Relaxed surfaces of AuKNa2O2 (Ibam)

Miller indices refer to the conventional cell with roughly a = 5.5 Å, b = 10.9 Å, c = 6.5 Å. A slab's termination, or an adsorbate's site, needn't be the most stable one. Unless it was free, the lattice is the bulk crystal's, which may come from another functional.

A (001) slab (8 Au, 8 K, 16 Na and 16 O atoms), relaxed in r2SCAN with the first 18 atoms held:
48
Lattice="5.6461 0 0 0 10.9256 0 0 0 28.3292" pbc="T T F"
Au 0 0 12.568
O 4.295 1.573 12.568
O 1.472 3.89 12.568
Au 2.823 5.463 12.568
O 4.174 7.036 12.568
O 1.351 9.353 12.568
K 2.823 0 14.165
Na 0 2.546 14.165
Na 2.823 2.917 14.165
K 0 5.463 14.165
Na 2.823 8.009 14.165
Na 0 8.38 14.165
Au 0 0 15.761
O 1.351 1.573 15.761
O 4.174 3.89 15.761
Au 2.823 5.463 15.761
O 1.472 7.036 15.761
O 4.295 9.353 15.761
K 2.796 8.698 7.709
Na 3.505 2.118 8.336
Na 0.661 3.871 8.46
O 4.48 10.067 8.901
Au 0.217 0.562 9.047
O 4.272 4.019 9.33
Au 2.965 5.597 9.281
O 1.578 2.032 9.394
O 1.715 7.19 9.432
Na 0.138 8.751 10.263
K 2.892 0.074 10.805
K 0.064 5.725 10.901
Na 2.94 3.08 11.003
Na 0.131 2.618 11.139
Na 2.689 8.001 11.268
Na 5.512 2.538 17.061
Na 2.954 8.081 17.19
Na 0.117 8.543 17.326
K 2.887 0.262 17.428
K 0.069 5.537 17.524
Na 2.961 3.288 18.067
O 4.538 1.728 18.897
O 4.401 7.495 18.936
Au 0.142 0.135 19.048
O 1.449 9.482 18.999
Au 3.04 6.025 19.282
O 1.657 4.604 19.428
Na 3.484 9.334 19.869
Na 0.682 7.58 19.993
K 5.619 3.235 20.62

A (001) slab (8 Au, 8 K, 16 Na and 16 O atoms), relaxed in r2SCAN with the first 24 atoms held:
48
Lattice="5.6461 0 0 0 10.9256 0 0 0 26.7331" pbc="T T F"
Au 0 0 10.972
O 4.295 1.573 10.972
O 1.472 3.89 10.972
Au 2.823 5.463 10.972
O 4.174 7.036 10.972
O 1.351 9.353 10.972
K 2.823 0 12.568
Na 0 2.546 12.568
Na 2.823 2.917 12.568
K 0 5.463 12.568
Na 2.823 8.009 12.568
Na 0 8.38 12.568
Au 0 0 14.165
O 1.351 1.573 14.165
O 4.174 3.89 14.165
Au 2.823 5.463 14.165
O 1.472 7.036 14.165
O 4.295 9.353 14.165
K 2.823 0 15.761
Na 0 2.546 15.761
Na 2.823 2.917 15.761
K 0 5.463 15.761
Na 2.823 8.009 15.761
Na 0 8.38 15.761
Au 0 0 7.812
Au 2.823 5.463 7.812
O 1.142 1.502 8.037
O 3.965 3.96 8.037
O 1.681 6.965 8.037
O 4.504 9.423 8.037
K 2.823 0 9.202
K 0 5.463 9.202
Na 5.316 2.609 9.257
Na 2.493 2.854 9.257
Na 3.154 8.072 9.257
Na 0.331 8.317 9.257
Au 0 0 17.397
O 4.279 1.558 17.444
O 1.456 3.905 17.444
Au 2.823 5.463 17.397
O 4.19 7.021 17.444
O 1.367 9.367 17.444
Na 0.285 2.423 18.729
Na 3.108 3.04 18.729
Na 2.538 7.886 18.729
Na 5.361 8.502 18.729
K 2.823 0 19.354
K 0 5.463 19.354

A (010) slab (4 Au, 4 K, 8 Na and 8 O atoms), relaxed in r2SCAN with the first 8 atoms held:
24
Lattice="5.6461 0 0 0 6.3846 0 0 0 26.1143" pbc="T T F"
O 4.295 0 11.898
O 1.351 3.192 11.898
Na 0 1.596 12.872
Na 0 4.788 12.872
Na 2.823 1.596 13.243
Na 2.823 4.788 13.243
O 1.472 0 14.216
O 4.174 3.192 14.216
Na 0 1.596 7.922
Na 0 4.788 7.922
O 1.21 0 8.711
O 4.436 3.192 8.711
K 2.823 1.596 10.098
K 2.823 4.788 10.098
Au 5.588 0 10.331
Au 0.058 3.192 10.331
Au 2.765 0 15.783
Au 2.881 3.192 15.783
K 0 1.596 16.016
K 0 4.788 16.016
O 4.033 0 17.403
O 1.613 3.192 17.403
Na 2.823 1.596 18.192
Na 2.823 4.788 18.192

A (110) slab (6 Au, 6 K, 12 Na and 12 O atoms), relaxed in r2SCAN:
36
Lattice="6.3846 0 0 -3.1923 6.1491 0 0 0 30.6078" pbc="T T F"
K 1.694 4.495 7.725
O 0.142 2.78 8.53
Na 1.442 1.085 9.212
Na 4.98 1.373 9.236
O 3.078 5.554 9.756
Au 3.179 3.529 10.198
Au 0.017 3.602 10.378
O 3.203 1.501 10.632
Na 1.511 5.811 11.447
Na -1.735 5.701 11.501
O -0.048 4.372 12.313
K 1.609 2.236 12.76
K 4.77 2.252 12.782
O -0.013 0.183 13.378
Na 1.578 4.843 14.138
Na -1.586 4.857 14.165
O 3.183 2.972 14.789
Au 0 0.965 15.304
Au 3.192 0.965 15.304
O 0.009 5.107 15.819
Na -1.606 3.222 16.443
Na 1.614 3.235 16.469
O 0.013 1.747 17.23
K -1.578 5.827 17.826
K 1.584 5.842 17.848
O 3.24 3.707 18.295
Na 4.928 2.378 19.107
Na 1.681 2.268 19.161
O 3.182 0.429 19.976
Au 3.176 4.477 20.23
Au 0.014 4.55 20.41
O 0.115 2.525 20.852
Na 1.405 0.556 21.372
Na 4.943 0.844 21.396
O 3.051 5.299 22.077
K 1.498 3.583 22.882

A (121) slab (16 Au, 16 K, 32 Na and 32 O atoms), relaxed in r2SCAN with the first 38 atoms held:
96
Lattice="8.523 0 0 -1.0424 13.8175 0 0 0 28.9372" pbc="T T F"
Na 6.806 0.93 12.074
Na 6.285 7.839 12.074
O 0.374 0.133 12.634
O -0.147 7.042 12.634
O 4.715 0.188 12.705
O 4.194 7.097 12.705
Au 7.481 5.179 12.796
Au 6.959 12.087 12.796
O 2.244 3.26 12.888
O 1.723 10.169 12.888
O 6.585 3.315 12.959
O 6.064 10.224 12.959
Na 0.153 2.518 13.519
Na -0.368 9.427 13.519
K 2.023 5.826 13.633
K 1.502 12.735 13.633
Na 4.415 2.225 13.746
Na 3.894 9.134 13.746
Au 5.089 6.473 14.469
Au 4.568 13.382 14.469
Na 6.285 3.813 15.191
Na 5.764 10.722 15.191
K 0.153 0.212 15.305
K -0.368 7.121 15.305
Na 2.023 3.519 15.418
Na 1.502 10.428 15.418
O 4.114 2.722 15.978
O -0.067 2.778 16.05
O 3.593 9.631 15.978
O -0.589 9.686 16.05
Au 3.219 0.859 16.141
Au 2.698 7.768 16.141
O 5.984 5.849 16.232
O 5.463 12.758 16.232
O 1.803 5.905 16.303
O 1.282 12.813 16.303
Na 3.894 5.108 16.863
Na 3.372 12.016 16.863
K 0.824 2.192 8.056
Na 5.94 5.892 8.353
Na 5.788 12.318 8.404
K 0.099 8.889 8.46
Au 5.804 1.401 8.691
Na 1.794 12.333 8.674
O 7.562 0.531 8.764
Na 2.451 5.593 8.799
O 4.442 4.487 9.201
Au 3.625 2.633 9.348
O 3.9 11.516 9.322
O 0.6 4.494 9.354
Au 3.095 9.635 9.36
O -0.159 11.372 9.402
O 2.266 7.765 9.525
O 2.676 0.826 9.568
O 6.54 7.506 9.688
K 6.873 3.685 10.228
K 6.221 10.05 10.218
Na -0.462 13.503 10.224
Na -0.038 6.532 10.348
Na 4.353 7.191 10.312
Na 3.427 13.578 10.444
Au 1.433 3.865 11.085
Au 0.777 10.805 11.138
Na 2.35 1.244 11.844
Na 1.858 8.154 11.788
K 4.417 4.561 11.914
K 3.904 11.349 12.004
K 5.754 8.506 16.934
K 6.283 1.477 17.023
Na -0.173 4.794 17.093
Na -0.724 11.701 17.149
Au 0.357 9.051 17.8
Au 0.743 2.173 17.852
Na 6.23 6.277 18.493
Na 5.305 12.665 18.625
Na 1.172 13.324 18.589
K 3.827 2.352 18.709
Na 1.596 6.352 18.714
K 3.436 9.805 18.72
O 3.117 12.349 19.249
O 8.024 5.211 19.37
O 7.392 12.091 19.413
O 1.294 8.483 19.535
O 1.577 1.544 19.584
Au 7.075 3.405 19.59
O 5.757 8.339 19.615
Au 6.563 10.22 19.577
O 6.258 1.551 19.736
Na 8.249 0.445 20.138
Au 4.896 4.637 20.247
O 3.138 5.507 20.173
Na 7.864 7.522 20.264
Na 3.869 7.537 20.534
K 1.035 10.967 20.477
Na 4.76 0.145 20.584
K 1.353 3.846 20.881
